Relaxed surfaces of YAlC (Cmcm)

Miller indices refer to the conventional cell with roughly a = 3.6 Å, b = 15.6 Å, c = 3.8 Å. A slab's termination, or an adsorbate's site, needn't be the most stable one. Unless it was free, the lattice is the bulk crystal's, which may come from another functional.

A (111) slab (10 Al, 10 C and 10 Y atoms), relaxed in r2SCAN:
30
Lattice="5.1821 0 0 1.2603 8.1108 0 0 0 26.5253" pbc="T T F"
Al 0.469 1.068 7.763
C 0.622 2.934 8.078
Y 3.199 3.016 8.09
Al 3.282 7.239 8.316
C 3.269 5.34 8.376
Y 5.836 5.325 8.39
Al 3.163 0.702 10.167
C 3.24 2.602 10.516
Y 0.65 2.656 10.577
Y 3.273 5.028 10.881
C 5.879 5.062 10.854
Al 5.863 6.948 11.169
Al 0.716 0.34 12.786
C 0.72 2.225 13.095
Y 3.314 2.242 13.07
C 3.342 4.646 13.43
Y 0.748 4.628 13.455
Al 3.346 6.53 13.74
Al 4.642 8.033 15.356
Y 0.79 1.842 15.644
C 3.365 1.808 15.672
Y 3.412 4.214 15.949
C 0.823 4.268 16.009
Al 6.082 6.168 16.358
C 0.794 1.53 18.149
Y 3.408 1.545 18.135
Al 2.041 7.742 18.21
Y 0.864 3.854 18.436
C 3.441 3.936 18.447
Al 3.593 5.802 18.762

A (010) slab (4 Al, 4 C and 4 Y atoms), relaxed in r2SCAN:
12
Lattice="3.6142 0 0 0 3.7137 0 0 0 29.5558" pbc="T T F"
Al 0 0.928 7.631
C 0 0.928 9.543
Y 1.807 2.785 9.584
Y 0 0.928 11.977
C 1.807 2.785 11.989
Al 1.807 2.785 13.895
Al 1.807 0.928 15.66
C 1.807 0.928 17.566
Y 0 2.785 17.579
Y 1.807 0.928 19.972
C 0 2.785 20.013
Al 0 2.785 21.925
